Relaxed structures from a DFT study of AlMe3 adsorbed on GaN(10-10), with one NH2 on each top Ga and one H on each top N

They can include metastable forms and reference structures, such as a clean host or a free molecule. Learned potentials proposed many of the starting structures, and made any amorphous part.

A slab (AlC3Ga48H45N60), relaxed in r2SCAN+rVV10 with the first 72 atoms held:
157
Lattice="10.8451 0 0 -4.9375 9.0948 0 0 0 35" pbc="T T F"
H 2.153 0.94 5
H 4.947 2.454 5.001
H 7.739 3.969 5
H -0.313 5.485 5.001
H 2.476 7.003 5
H 5.271 8.517 5.001
H 4.32 0.944 5.148
H 7.113 2.458 5.148
H -0.94 3.975 5.149
H 1.854 5.49 5.149
H 4.644 7.007 5.148
H -3.407 8.523 5.148
N 1.445 0.383 5.471
N 4.237 1.899 5.471
N 7.03 3.414 5.471
N -1.023 4.93 5.472
N 1.769 6.446 5.472
N 4.561 7.962 5.471
H 8.385 1.216 6.479
H 0.332 2.733 6.479
H 3.125 4.248 6.479
H 5.918 5.764 6.479
H -2.135 7.279 6.479
H 0.656 8.796 6.479
Ga 1.394 0.711 7.309
Ga 4.186 2.227 7.309
Ga 6.979 3.743 7.309
Ga -1.074 5.258 7.309
Ga 1.718 6.775 7.31
Ga 4.51 8.29 7.309
N 8.537 0.934 7.448
N 0.484 2.45 7.448
N 3.276 3.966 7.448
N 6.068 5.481 7.448
N -1.985 6.997 7.448
N 0.807 8.513 7.448
Ga 6.809 0.778 8.312
N 3.084 0.95 8.274
Ga -1.244 2.294 8.312
N 5.876 2.466 8.274
Ga 1.548 3.81 8.312
N 8.668 3.982 8.274
Ga 4.341 5.326 8.312
N 0.615 5.498 8.275
Ga -3.712 6.841 8.312
N 3.407 7.013 8.274
Ga -0.92 8.357 8.312
N 6.199 8.529 8.274
N 7.122 0.198 10.128
Ga 2.789 1.514 10.105
N -0.93 1.714 10.127
Ga 5.582 3.03 10.106
N 1.862 3.23 10.127
Ga 8.374 4.546 10.106
N 4.654 4.745 10.127
Ga 0.321 6.062 10.106
N -3.399 6.261 10.127
Ga 3.113 7.577 10.106
N -0.607 7.777 10.128
Ga 5.905 9.093 10.105
Ga 5.421 0.001 11.048
N 1.697 0.198 11.031
Ga 8.213 1.517 11.047
N 4.489 1.714 11.031
Ga 0.16 3.033 11.048
N 7.282 3.229 11.032
Ga 2.952 4.549 11.048
N -0.771 4.745 11.031
Ga 5.745 6.064 11.048
N 2.021 6.261 11.031
Ga -2.309 7.58 11.048
N 4.813 7.777 11.031
Ga 1.393 0.76 12.866
N 8.518 0.955 12.874
Ga 4.186 2.275 12.864
N 0.465 2.473 12.88
Ga 6.977 3.79 12.863
N 3.258 3.987 12.877
Ga -1.075 5.305 12.862
N 6.051 5.503 12.878
Ga 1.719 6.821 12.862
N -2.004 7.019 12.875
Ga 4.509 8.338 12.862
N 0.787 8.533 12.876
Ga 6.818 0.757 13.798
N 3.095 0.957 13.79
Ga 9.607 2.271 13.8
N 5.886 2.47 13.784
Ga 1.562 3.789 13.803
N 8.679 3.987 13.783
Ga 4.351 5.304 13.803
N 0.626 5.501 13.782
Ga -3.704 6.823 13.796
N 3.42 7.017 13.781
Ga -0.913 8.338 13.794
N 6.209 8.534 13.788
Ga 10.831 0.011 15.609
N 7.127 0.199 15.619
Ga 2.786 1.529 15.612
N 9.911 1.707 15.627
Ga 5.577 3.049 15.603
N 1.871 3.227 15.636
Ga 8.355 4.565 15.599
N 4.651 4.742 15.627
Ga 0.317 6.087 15.596
N -3.397 6.272 15.628
Ga 3.107 7.595 15.6
N -0.617 7.781 15.625
N 1.707 0.176 16.489
N 4.517 1.68 16.483
N 7.297 3.202 16.479
N -0.757 4.719 16.456
N 2.036 6.236 16.472
N 4.828 7.74 16.483
Ga 8.232 1.49 16.597
Ga 0.181 2.993 16.573
Ga 2.965 4.524 16.604
Ga 5.765 6.016 16.6
Ga -2.301 7.569 16.564
Ga 0.52 9.049 16.589
H 1.493 0.543 17.426
H 4.379 1.988 17.447
H 7.119 3.598 17.411
H -0.902 4.989 17.428
H 1.802 6.6 17.404
H 4.615 8.046 17.435
N 0.485 2.408 18.321
N 6.21 5.364 18.307
N 0.853 8.324 18.293
N 8.435 0.87 18.357
N 3.351 4.152 18.399
N -1.994 7.071 18.42
H -0.986 6.934 18.532
H 5.41 4.812 18.627
H -2.442 6.163 18.571
H 1.789 8.611 18.586
H 9.381 0.772 18.707
H 3.104 1.21 18.789
H 1.184 2.961 18.804
H 3.202 3.228 18.788
H -0.341 2.401 18.908
H 6.309 6.106 18.994
H 5.988 8.453 18.961
H 0.224 8.665 19.013
H 7.919 1.389 19.058
H 2.987 4.821 19.067
C 3.232 0.864 19.821
C -4.491 8.31 19.984
H 4.28 1.009 20.101
Al -2.508 8.141 20.053
H 2.648 1.553 20.443
H 5.776 7.492 20.425
H 0.161 0.121 20.531
H -0.654 6.919 21.404
H -2.165 6.024 21.522
C -1.741 7.035 21.496
H -1.919 7.467 22.487

A slab (AlC3Ga48H45N60), relaxed in r2SCAN+rVV10 with the first 72 atoms held:
157
Lattice="10.8451 0 0 -4.9375 9.0948 0 0 0 35" pbc="T T F"
H 2.153 0.94 5
H 4.947 2.454 5.001
H 7.739 3.969 5
H -0.313 5.485 5.001
H 2.476 7.003 5
H 5.271 8.517 5.001
H 4.32 0.944 5.148
H 7.113 2.458 5.148
H -0.94 3.975 5.149
H 1.854 5.49 5.149
H 4.644 7.007 5.148
H -3.407 8.523 5.148
N 1.445 0.383 5.471
N 4.237 1.899 5.471
N 7.03 3.414 5.471
N -1.023 4.93 5.472
N 1.769 6.446 5.472
N 4.561 7.962 5.471
H 8.385 1.216 6.479
H 0.332 2.733 6.479
H 3.125 4.248 6.479
H 5.918 5.764 6.479
H -2.135 7.279 6.479
H 0.656 8.796 6.479
Ga 1.394 0.711 7.309
Ga 4.186 2.227 7.309
Ga 6.979 3.743 7.309
Ga -1.074 5.258 7.309
Ga 1.718 6.775 7.31
Ga 4.51 8.29 7.309
N 8.537 0.934 7.448
N 0.484 2.45 7.448
N 3.276 3.966 7.448
N 6.068 5.481 7.448
N -1.985 6.997 7.448
N 0.807 8.513 7.448
Ga 6.809 0.778 8.312
N 3.084 0.95 8.274
Ga -1.244 2.294 8.312
N 5.876 2.466 8.274
Ga 1.548 3.81 8.312
N 8.668 3.982 8.274
Ga 4.341 5.326 8.312
N 0.615 5.498 8.275
Ga -3.712 6.841 8.312
N 3.407 7.013 8.274
Ga -0.92 8.357 8.312
N 6.199 8.529 8.274
N 7.122 0.198 10.128
Ga 2.789 1.514 10.105
N -0.93 1.714 10.127
Ga 5.582 3.03 10.106
N 1.862 3.23 10.127
Ga 8.374 4.546 10.106
N 4.654 4.745 10.127
Ga 0.321 6.062 10.106
N -3.399 6.261 10.127
Ga 3.113 7.577 10.106
N -0.607 7.777 10.128
Ga 5.905 9.093 10.105
Ga 5.421 0.001 11.048
N 1.697 0.198 11.031
Ga 8.213 1.517 11.047
N 4.489 1.714 11.031
Ga 0.16 3.033 11.048
N 7.282 3.229 11.032
Ga 2.952 4.549 11.048
N -0.771 4.745 11.031
Ga 5.745 6.064 11.048
N 2.021 6.261 11.031
Ga -2.309 7.58 11.048
N 4.813 7.777 11.031
Ga 1.393 0.76 12.865
N 8.518 0.957 12.877
Ga 4.185 2.275 12.864
N 0.465 2.472 12.88
Ga 6.978 3.788 12.863
N 3.256 3.987 12.877
Ga -1.075 5.305 12.861
N 6.051 5.502 12.875
Ga 1.718 6.821 12.863
N -2.004 7.019 12.874
Ga 4.508 8.339 12.862
N 0.787 8.533 12.876
Ga 6.816 0.757 13.8
N 3.093 0.956 13.792
Ga 9.611 2.27 13.806
N 5.886 2.47 13.783
Ga 1.559 3.787 13.805
N -2.164 3.985 13.782
Ga 4.351 5.306 13.798
N 0.626 5.5 13.783
Ga 7.139 6.822 13.792
N 3.419 7.018 13.781
Ga -0.913 8.339 13.793
N 6.21 8.535 13.788
Ga 10.821 0.008 15.609
N 7.12 0.195 15.621
Ga 2.793 1.534 15.613
N 9.916 1.708 15.637
Ga 5.573 3.047 15.604
N 1.866 3.223 15.639
Ga 8.357 4.562 15.595
N 4.653 4.746 15.621
Ga 0.316 6.087 15.596
N -3.401 6.267 15.621
Ga 3.11 7.597 15.602
N -0.616 7.782 15.623
N 1.707 0.172 16.483
N 4.515 1.68 16.491
N 7.297 3.204 16.466
N -0.755 4.72 16.464
N 2.036 6.236 16.464
Ga -2.299 7.555 16.548
N 4.829 7.74 16.489
Ga 8.225 1.483 16.601
Ga 0.175 2.997 16.595
Ga 2.97 4.521 16.591
Ga 5.759 6.02 16.599
Ga 0.514 9.056 16.596
H 4.356 2.056 17.433
H 7.143 3.572 17.41
H -0.924 5.005 17.428
H 1.811 6.566 17.407
H 4.599 8.108 17.422
H 1.556 0.441 17.455
N 8.516 0.835 18.332
N 3.384 3.99 18.341
N 6.222 5.377 18.305
N 0.797 8.31 18.305
N 0.225 2.619 18.427
N -2.036 7.062 18.407
H -2.495 6.156 18.545
H -1.029 6.935 18.542
H 5.565 4.658 18.603
H 1.759 8.438 18.609
H 9.315 1.333 18.728
H 3.102 1.247 18.83
H 0.821 1.892 18.801
H 2.673 3.397 18.756
H 7.741 1.018 18.961
H 0.338 3.424 19.031
H 3.507 4.767 18.982
H 6.191 6.094 19.024
H 0.219 8.721 19.031
H 5.805 8.475 19.106
C 3.145 0.836 19.845
Al -2.565 8.101 20.051
C 6.297 8.257 20.06
H 4.18 0.972 20.178
H 2.556 1.521 20.469
H 5.767 7.4 20.492
H 0.127 0.009 20.708
H -0.671 6.907 21.371
H -2.156 5.969 21.478
C -1.76 6.991 21.471
H -1.944 7.397 22.471

A slab (AlC3Ga48H45N60), relaxed in r2SCAN+rVV10 with the first 72 atoms held:
157
Lattice="10.8451 0 0 -4.9375 9.0948 0 0 0 35" pbc="T T F"
H 2.153 0.94 5
H 4.947 2.454 5.001
H 7.739 3.969 5
H -0.313 5.485 5.001
H 2.476 7.003 5
H 5.271 8.517 5.001
H 4.32 0.944 5.148
H 7.113 2.458 5.148
H -0.94 3.975 5.149
H 1.854 5.49 5.149
H 4.644 7.007 5.148
H -3.407 8.523 5.148
N 1.445 0.383 5.471
N 4.237 1.899 5.471
N 7.03 3.414 5.471
N -1.023 4.93 5.472
N 1.769 6.446 5.472
N 4.561 7.962 5.471
H 8.385 1.216 6.479
H 0.332 2.733 6.479
H 3.125 4.248 6.479
H 5.918 5.764 6.479
H -2.135 7.279 6.479
H 0.656 8.796 6.479
Ga 1.394 0.711 7.309
Ga 4.186 2.227 7.309
Ga 6.979 3.743 7.309
Ga -1.074 5.258 7.309
Ga 1.718 6.775 7.31
Ga 4.51 8.29 7.309
N 8.537 0.934 7.448
N 0.484 2.45 7.448
N 3.276 3.966 7.448
N 6.068 5.481 7.448
N -1.985 6.997 7.448
N 0.807 8.513 7.448
Ga 6.809 0.778 8.312
N 3.084 0.95 8.274
Ga -1.244 2.294 8.312
N 5.876 2.466 8.274
Ga 1.548 3.81 8.312
N 8.668 3.982 8.274
Ga 4.341 5.326 8.312
N 0.615 5.498 8.275
Ga -3.712 6.841 8.312
N 3.407 7.013 8.274
Ga -0.92 8.357 8.312
N 6.199 8.529 8.274
N 7.122 0.198 10.128
Ga 2.789 1.514 10.105
N -0.93 1.714 10.127
Ga 5.582 3.03 10.106
N 1.862 3.23 10.127
Ga 8.374 4.546 10.106
N 4.654 4.745 10.127
Ga 0.321 6.062 10.106
N -3.399 6.261 10.127
Ga 3.113 7.577 10.106
N -0.607 7.777 10.128
Ga 5.905 9.093 10.105
Ga 5.421 0.001 11.048
N 1.697 0.198 11.031
Ga 8.213 1.517 11.047
N 4.489 1.714 11.031
Ga 0.16 3.033 11.048
N 7.282 3.229 11.032
Ga 2.952 4.549 11.048
N -0.771 4.745 11.031
Ga 5.745 6.064 11.048
N 2.021 6.261 11.031
Ga -2.309 7.58 11.048
N 4.813 7.777 11.031
Ga 1.395 0.759 12.862
N 8.518 0.956 12.874
Ga 4.185 2.275 12.863
N 0.464 2.47 12.877
Ga 6.977 3.791 12.866
N 3.256 3.987 12.876
Ga -1.075 5.306 12.863
N 6.048 5.504 12.881
Ga 1.717 6.821 12.862
N -2.004 7.019 12.875
Ga 4.51 8.337 12.862
N 0.79 8.534 12.877
Ga 6.817 0.76 13.795
N 3.096 0.955 13.783
Ga 9.608 2.275 13.796
N 5.885 2.471 13.789
Ga 1.557 3.788 13.801
N -2.165 3.988 13.788
Ga 4.346 5.301 13.802
N 0.626 5.501 13.782
Ga -3.7 6.821 13.801
N 3.419 7.018 13.783
Ga -0.912 8.336 13.799
N 6.21 8.534 13.783
Ga -0.006 0.025 15.598
N 7.123 0.207 15.626
Ga 2.78 1.531 15.602
N 9.903 1.717 15.627
Ga 5.573 3.043 15.611
N 1.865 3.23 15.625
Ga -2.473 4.563 15.61
N 4.649 4.735 15.633
Ga 0.314 6.079 15.601
N -3.391 6.26 15.63
Ga 3.097 7.596 15.597
N -0.613 7.773 15.621
N 1.714 0.172 16.477
N 4.505 1.674 16.483
N 7.295 3.209 16.489
N -0.746 4.713 16.483
N 2.035 6.235 16.474
N 4.829 7.751 16.456
Ga 8.218 1.505 16.564
Ga 0.192 2.987 16.597
Ga 2.967 4.524 16.603
Ga 5.766 6.024 16.573
Ga -2.297 7.551 16.6
Ga 0.503 9.041 16.592
H 1.478 0.538 17.409
H 4.313 1.961 17.444
H 7.096 3.59 17.424
H -0.883 5.046 17.439
H 1.857 6.631 17.406
H 4.683 8.018 17.428
N 0.504 2.259 18.302
N 6.09 5.439 18.316
N 0.936 8.377 18.297
N 8.485 0.983 18.42
N 3.09 3.975 18.391
N -1.891 7.09 18.373
H 8.045 0.067 18.542
H 9.491 0.857 18.559
H 1.411 2.614 18.616
H 0.167 7.773 18.599
H -2.231 6.208 18.736
H 5.672 2.54 18.828
H 3.971 3.654 18.771
H 5.243 5.224 18.83
H -2.026 4.153 18.892
H 6.623 6.091 18.878
H 5.943 0.006 19.006
H -0.162 2.583 18.997
H 2.689 4.616 19.067
H -2.116 7.798 19.063
C 5.929 2.291 19.864
C -2.049 3.791 19.927
Al 7.898 2.015 20.053
H 5.262 1.488 20.192
H -1.032 3.869 20.326
H 5.666 3.174 20.459
H 8.19 4.514 20.485
H 3.07 8.92 21.448
H 9.567 0.639 21.493
C 8.484 0.811 21.502
H 8.247 1.21 22.493

A slab (Ga48H36N60), relaxed in r2SCAN+rVV10 with the first 72 atoms held:
144
Lattice="10.8451 0 0 -4.9375 9.0948 0 0 0 31" pbc="T T F"
H 2.153 0.94 5
H 4.947 2.454 5.001
H 7.739 3.969 5
H -0.313 5.485 5.001
H 2.476 7.003 5
H 5.271 8.517 5.001
H 4.32 0.944 5.148
H 7.113 2.458 5.148
H -0.94 3.975 5.149
H 1.854 5.49 5.149
H 4.644 7.007 5.148
H -3.407 8.523 5.148
N 1.445 0.383 5.471
N 4.237 1.899 5.471
N 7.03 3.414 5.471
N -1.023 4.93 5.472
N 1.769 6.446 5.472
N 4.561 7.962 5.471
H 8.385 1.216 6.479
H 0.332 2.733 6.479
H 3.125 4.248 6.479
H 5.918 5.764 6.479
H -2.135 7.279 6.479
H 0.656 8.796 6.479
Ga 1.394 0.711 7.309
Ga 4.186 2.227 7.309
Ga 6.979 3.743 7.309
Ga -1.074 5.258 7.309
Ga 1.718 6.775 7.31
Ga 4.51 8.29 7.309
N 8.537 0.934 7.448
N 0.484 2.45 7.448
N 3.276 3.966 7.448
N 6.068 5.481 7.448
N -1.985 6.997 7.448
N 0.807 8.513 7.448
Ga 6.809 0.778 8.312
N 3.084 0.95 8.274
Ga -1.244 2.294 8.312
N 5.876 2.466 8.274
Ga 1.548 3.81 8.312
N 8.668 3.982 8.274
Ga 4.341 5.326 8.312
N 0.615 5.498 8.275
Ga -3.712 6.841 8.312
N 3.407 7.013 8.274
Ga -0.92 8.357 8.312
N 6.199 8.529 8.274
N 7.122 0.198 10.128
Ga 2.789 1.514 10.105
N -0.93 1.714 10.127
Ga 5.582 3.03 10.106
N 1.862 3.23 10.127
Ga 8.374 4.546 10.106
N 4.654 4.745 10.127
Ga 0.321 6.062 10.106
N -3.399 6.261 10.127
Ga 3.113 7.577 10.106
N -0.607 7.777 10.128
Ga 5.905 9.093 10.105
Ga 5.421 0.001 11.048
N 1.697 0.198 11.031
Ga 8.213 1.517 11.047
N 4.489 1.714 11.031
Ga 0.16 3.033 11.048
N 7.282 3.229 11.032
Ga 2.952 4.549 11.048
N -0.771 4.745 11.031
Ga 5.745 6.064 11.048
N 2.021 6.261 11.031
Ga -2.309 7.58 11.048
N 4.813 7.777 11.031
Ga 1.395 0.759 12.862
N 8.518 0.956 12.875
Ga 4.186 2.275 12.863
N 0.465 2.472 12.876
Ga 6.978 3.791 12.865
N 3.257 3.987 12.878
Ga -1.075 5.306 12.864
N 6.049 5.503 12.88
Ga 1.716 6.821 12.862
N -2.004 7.018 12.878
Ga 4.51 8.337 12.863
N 0.788 8.534 12.876
Ga 6.816 0.76 13.797
N 3.095 0.955 13.785
Ga 9.608 2.275 13.797
N 5.885 2.472 13.787
Ga 1.556 3.788 13.799
N 8.678 3.989 13.788
Ga 4.349 5.303 13.802
N 0.626 5.502 13.785
Ga -3.702 6.82 13.802
N 3.417 7.015 13.78
Ga -0.911 8.336 13.799
N -4.632 8.533 13.78
Ga -0.007 0.028 15.595
N 7.113 0.201 15.621
Ga 2.782 1.532 15.603
N -0.93 1.722 15.621
Ga 5.582 3.043 15.61
N 1.865 3.232 15.626
Ga 8.365 4.554 15.61
N 4.656 4.74 15.636
Ga 0.312 6.079 15.603
N 7.446 6.255 15.636
Ga 3.093 7.598 15.595
N -0.613 7.774 15.626
N 4.824 7.758 16.446
N 1.716 0.17 16.484
N 4.507 1.683 16.483
N 7.302 3.194 16.483
N -0.754 4.715 16.483
N 2.035 6.231 16.484
Ga 8.24 1.467 16.593
Ga 0.186 2.994 16.59
Ga 2.972 4.519 16.59
Ga 5.757 6.04 16.578
Ga -2.296 7.547 16.591
Ga 0.501 9.052 16.59
H 1.483 0.538 17.415
H 4.287 1.992 17.432
H 7.125 3.52 17.438
H -0.894 5.068 17.432
H 1.853 6.628 17.415
H 4.642 8.093 17.395
N 0.53 2.339 18.319
N 0.863 8.407 18.319
N 8.491 1.004 18.383
N 3.246 3.883 18.35
N 6.024 5.545 18.38
N -1.912 6.971 18.351
H 1.44 2.663 18.641
H 4.219 3.857 18.634
H -2.424 6.144 18.636
H 0.095 7.82 18.64
H 8.003 0.17 18.688
H 9.456 0.96 18.687
H 5.135 5.492 18.867
H 6.547 6.263 18.871
H 5.941 0.034 19.018
H -0.153 2.612 19.018
H 2.756 4.406 19.068
H -2.081 7.669 19.067

The free adsorbate (AlC3H9), relaxed in r2SCAN+rVV10:
13
AlC3H9
Al -0.002 -0.02 -0.009
C 0.759 -1.498 1.017
H 0.779 -1.242 2.083
H 1.796 -1.707 0.741
H 0.193 -2.427 0.93
C -1.885 -0.023 -0.527
H -2.471 0.571 0.184
H -2.332 -1.019 -0.545
H -2.048 0.438 -1.506
C 1.124 1.5 -0.498
H 1.973 1.64 0.174
H 1.545 1.347 -1.499
H 0.569 2.44 -0.544
